Relaxed surfaces of AlMn3Pt4 (P4/mmm)

Miller indices refer to the conventional cell with roughly a = 5.7 Å, c = 3.6 Å. A slab's termination, or an adsorbate's site, needn't be the most stable one. Unless it was free, the lattice is the bulk crystal's, which may come from another functional.

A (101) slab with H added as an adsorbate (3 Al, 1 H, 9 Mn and 12 Pt atoms, net moment 13.2 μB), relaxed in RPBE with the first 14 atoms held:
25
Lattice="5.7503 0 0 0 6.8438 0 0 0 22.7389" pbc="T T F"
Pt 1.419 0.885 6.082
Pt 4.332 0.885 6.082
Mn 2.875 5.625 6.589
Al 0 5.688 6.706
Pt 1.406 3.572 7.465
Pt 4.344 3.572 7.465
Mn 0 1.381 8.199
Mn 2.875 1.381 8.199
Pt 1.42 6.03 8.965
Pt 4.33 6.03 8.965
Al 0 3.842 9.736
Mn 2.875 3.842 9.736
Pt 1.42 1.654 10.507
Pt 4.33 1.654 10.507
Mn 0.011 6.286 11.235
Mn 2.874 6.308 11.264
Pt 4.33 4.079 12.066
Pt 1.419 4.085 12.194
Al 0.024 1.99 12.775
Mn 2.876 2.02 12.891
Pt 1.418 6.747 13.436
Pt 4.349 6.806 13.392
Mn 5.668 4.697 14.338
Mn 2.944 4.753 14.325
H 4.289 4.461 15.489

A (101) slab with H added as an adsorbate (3 Al, 1 H, 9 Mn and 12 Pt atoms, net moment 13.4 μB), relaxed in RPBE with the first 14 atoms held:
25
Lattice="5.7503 0 0 0 6.8438 0 0 0 22.7389" pbc="T T F"
Mn 0 4.778 6.032
Mn 2.875 4.815 6.04
Pt 1.414 0.005 6.787
Pt 4.336 0.005 6.787
Mn 2.875 2.073 7.337
Al 0 2.027 7.475
Pt 1.42 4.109 8.199
Pt 4.33 4.109 8.199
Mn 0 6.303 8.965
Mn 2.875 6.303 8.965
Pt 1.42 1.654 9.732
Pt 4.33 1.654 9.732
Al 0 3.842 10.503
Mn 2.875 3.842 10.503
Pt 1.434 6.02 11.226
Pt 4.317 6.02 11.226
Mn 0 1.358 12.027
Mn 2.875 1.348 12.085
Pt 1.407 3.544 12.743
Pt 4.343 3.544 12.743
Al 0 5.62 13.485
Mn 2.875 5.574 13.644
Pt 1.361 0.816 14.231
Pt 4.389 0.816 14.23
H 2.875 0.847 15.143

A (101) slab with H added as an adsorbate (3 Al, 1 H, 9 Mn and 12 Pt atoms, net moment 13.1 μB), relaxed in RPBE with the first 14 atoms held:
25
Lattice="5.7503 0 0 0 6.8438 0 0 0 22.7389" pbc="T T F"
Mn 0 4.778 6.032
Mn 2.875 4.815 6.04
Pt 1.414 0.005 6.787
Pt 4.336 0.005 6.787
Mn 2.875 2.073 7.337
Al 0 2.027 7.475
Pt 1.42 4.109 8.199
Pt 4.33 4.109 8.199
Mn 0 6.303 8.965
Mn 2.875 6.303 8.965
Pt 1.42 1.654 9.732
Pt 4.33 1.654 9.732
Al 0 3.842 10.503
Mn 2.875 3.842 10.503
Pt 1.431 6.024 11.233
Pt 4.32 6.024 11.233
Mn 0 1.361 12.049
Mn 2.875 1.358 12.046
Pt 1.405 3.551 12.752
Pt 4.345 3.551 12.752
Al 0 5.67 13.489
Mn 2.875 5.562 13.62
Pt 1.455 0.846 14.212
Pt 4.295 0.847 14.212
H 0 1.269 15.107

A (101) slab (3 Al, 9 Mn and 12 Pt atoms, net moment 13.3 μB), relaxed in RPBE with the first 14 atoms held:
24
Lattice="5.7503 0 0 0 6.8438 0 0 0 22.7389" pbc="T T F"
Pt 1.419 0.885 6.082
Pt 4.332 0.885 6.082
Mn 2.875 5.625 6.589
Al 0 5.688 6.706
Pt 1.406 3.572 7.465
Pt 4.344 3.572 7.465
Mn 0 1.381 8.199
Mn 2.875 1.381 8.199
Pt 1.42 6.03 8.965
Pt 4.33 6.03 8.965
Al 0 3.842 9.736
Mn 2.875 3.842 9.736
Pt 1.42 1.654 10.507
Pt 4.33 1.654 10.507
Mn 0.002 6.301 11.237
Mn 2.874 6.327 11.271
Pt 1.418 4.083 12.101
Pt 4.33 4.082 12.096
Al 0.001 2.006 12.774
Mn 2.876 2.05 12.924
Pt 1.412 6.82 13.443
Pt 4.341 6.82 13.442
Mn 2.877 4.802 14.233
Mn 5.746 4.768 14.245
